Relaxed crystal structures

VWSn2 (I4mm), relaxed in r2SCAN:
{"group": "I4mm", "cell": {"a": 3.221, "c": 15.239}, "sites": [["V", "2a", 0, 0, 0], ["W", "2a", 0, 0, 0.4166], ["Sn", "2a", 0, 0, 0.6123], ["Sn", "2a", 0, 0, 0.8005]]}

VWSn2 (Cmmm), relaxed in r2SCAN:
{"group": "Cmmm", "cell": {"a": 5.525, "b": 9.549, "c": 9.35}, "sites": [["W", "2b", 0.5, 0, 0], ["V", "4e", 0.25, 0.25, 0], ["V", "2c", 0.5, 0, 0.5], ["W", "4f", 0.25, 0.25, 0.5], ["Sn", "2a", 0, 0, 0], ["Sn", "2d", 0, 0, 0.5], ["Sn", "8n", 0, 0.3333, 0.2483]]}

VWSn2 (Pmma), relaxed in r2SCAN:
{"group": "Pmma", "cell": {"a": 4.562, "b": 4.571, "c": 88.396}, "sites": [["W", "2e", 0.25, 0, 0.0088], ["W", "2f", 0.75, 0.5, 0.0088], ["W", "2e", 0.75, 0, 0.0265], ["W", "2f", 0.25, 0.5, 0.0265], ["W", "2e", 0.25, 0, 0.0442], ["W", "2f", 0.75, 0.5, 0.0442], ["W", "2e", 0.75, 0, 0.0618], ["W", "2f", 0.25, 0.5, 0.0618], ["W", "2e", 0.25, 0, 0.0795], ["W", "2f", 0.75, 0.5, 0.0795], ["V", "2e", 0.75, 0, 0.0953], ["V", "2f", 0.25, 0.5, 0.0953], ["Sn", "2e", 0.25, 0, 0.1144], ["Sn", "2f", 0.75, 0.5, 0.1144], ["V", "2e", 0.75, 0, 0.1332], ["V", "2f", 0.25, 0.5, 0.1332], ["V", "2e", 0.25, 0, 0.1471], ["V", "2f", 0.75, 0.5, 0.1469], ["Sn", "2e", 0.75, 0, 0.1657], ["Sn", "2f", 0.25, 0.5, 0.1655], ["V", "2e", 0.25, 0, 0.1839], ["V", "2f", 0.75, 0.5, 0.1847], ["V", "2e", 0.75, 0, 0.1987], ["V", "2f", 0.25, 0.5, 0.1976], ["Sn", "2e", 0.25, 0, 0.2162], ["Sn", "2f", 0.75, 0.5, 0.2193], ["Sn", "2f", 0.25, 0.5, 0.2438], ["Sn", "2e", 0.25, 0, 0.2639], ["Sn", "2e", 0.75, 0, 0.283], ["Sn", "2f", 0.75, 0.5, 0.3019], ["Sn", "2f", 0.25, 0.5, 0.3208], ["Sn", "2e", 0.25, 0, 0.3397], ["Sn", "2e", 0.75, 0, 0.3586], ["Sn", "2f", 0.75, 0.5, 0.3774], ["Sn", "2f", 0.25, 0.5, 0.3963], ["Sn", "2e", 0.25, 0, 0.4151], ["Sn", "2e", 0.75, 0, 0.434], ["Sn", "2f", 0.75, 0.5, 0.4529], ["Sn", "2f", 0.25, 0.5, 0.4717], ["Sn", "2e", 0.25, 0, 0.4906]]}

VWSn2 (P-3m1), relaxed in r2SCAN:
{"group": "P-3m1", "cell": {"a": 4.487, "c": 110.551}, "sites": [["V", "2d", "1/3", "2/3", 0.0041], ["W", "2c", 0, 0, 0.0118], ["W", "2d", "2/3", "1/3", 0.0194], ["V", "2d", "1/3", "2/3", 0.0275], ["W", "2c", 0, 0, 0.0357], ["W", "2d", "2/3", "1/3", 0.0433], ["V", "2d", "1/3", "2/3", 0.051], ["V", "2c", 0, 0, 0.0592], ["W", "2d", "2/3", "1/3", 0.0669], ["W", "2d", "1/3", "2/3", 0.0745], ["V", "2c", 0, 0, 0.0827], ["W", "2d", "2/3", "1/3", 0.0908], ["W", "2d", "1/3", "2/3", 0.0985], ["V", "2c", 0, 0, 0.1063], ["V", "2d", "2/3", "1/3", 0.1141], ["W", "2d", "1/3", "2/3", 0.1222], ["W", "2c", 0, 0, 0.1297], ["V", "2d", "2/3", "1/3", 0.1367], ["V", "2d", "1/3", "2/3", 0.1458], ["V", "2c", 0, 0, 0.1525], ["Sn", "2d", "2/3", "1/3", 0.1606], ["Sn", "2d", "1/3", "2/3", 0.1725], ["Sn", "2d", "1/3", "2/3", 0.1984], ["Sn", "2c", 0, 0, 0.2077], ["Sn", "2c", 0, 0, 0.2333], ["Sn", "2d", "2/3", "1/3", 0.2426], ["Sn", "2d", "2/3", "1/3", 0.2684], ["Sn", "2c", 0, 0, 0.2777], ["Sn", "2c", 0, 0, 0.3033], ["Sn", "2d", "1/3", "2/3", 0.3126], ["Sn", "2d", "1/3", "2/3", 0.3382], ["Sn", "2d", "2/3", "1/3", 0.3475], ["Sn", "2d", "2/3", "1/3", 0.3731], ["Sn", "2c", 0, 0, 0.3824], ["Sn", "2c", 0, 0, 0.408], ["Sn", "2d", "1/3", "2/3", 0.4174], ["Sn", "2d", "1/3", "2/3", 0.443], ["Sn", "2d", "2/3", "1/3", 0.4523], ["Sn", "2d", "2/3", "1/3", 0.4779], ["Sn", "2c", 0, 0, 0.4872]]}

VWSn2 (P2/c), relaxed in r2SCAN:
{"group": "P2/c", "cell": {"a": 4.567, "b": 88.32, "c": 4.574, "beta": 89.72}, "sites": [["W", "4g", 0.75, 0.0088, 0], ["W", "4g", 0.75, 0.0266, 0.5], ["W", "4g", 0.75, 0.0442, 0], ["W", "4g", 0.75, 0.0618, 0.5], ["W", "4g", 0.75, 0.0796, 0], ["V", "4g", 0.75, 0.0954, 0.5], ["Sn", "4g", 0.75, 0.1144, 0], ["V", "4g", 0.75, 0.1332, 0.5], ["V", "4g", 0.7498, 0.147, 0], ["Sn", "4g", 0.7503, 0.1656, 0.4999], ["V", "4g", 0.7485, 0.1843, 0.0002], ["V", "4g", 0.7509, 0.1979, 0.4976], ["Sn", "4g", 0.7572, 0.2174, 0.9852], ["Sn", "2f", 0.5, 0.2443, 0.25], ["Sn", "2e", 0, 0.2638, 0.25], ["Sn", "2e", 0, 0.2829, 0.75], ["Sn", "2f", 0.5, 0.3019, 0.75], ["Sn", "2f", 0.5, 0.3208, 0.25], ["Sn", "2e", 0, 0.3397, 0.25], ["Sn", "2e", 0, 0.3585, 0.75], ["Sn", "2f", 0.5, 0.3774, 0.75], ["Sn", "2f", 0.5, 0.3963, 0.25], ["Sn", "2e", 0, 0.4152, 0.25], ["Sn", "2e", 0, 0.434, 0.75], ["Sn", "2f", 0.5, 0.4529, 0.75], ["Sn", "2f", 0.5, 0.4717, 0.25], ["Sn", "2e", 0, 0.4906, 0.25]]}

VSn4 (Cmmm), relaxed in r2SCAN:
{"group": "Cmmm", "cell": {"a": 6.411, "b": 12.614, "c": 3.068}, "sites": [["V", "2a", 0, 0, 0], ["Sn", "8q", 0.2743, 0.1348, 0.5]]}
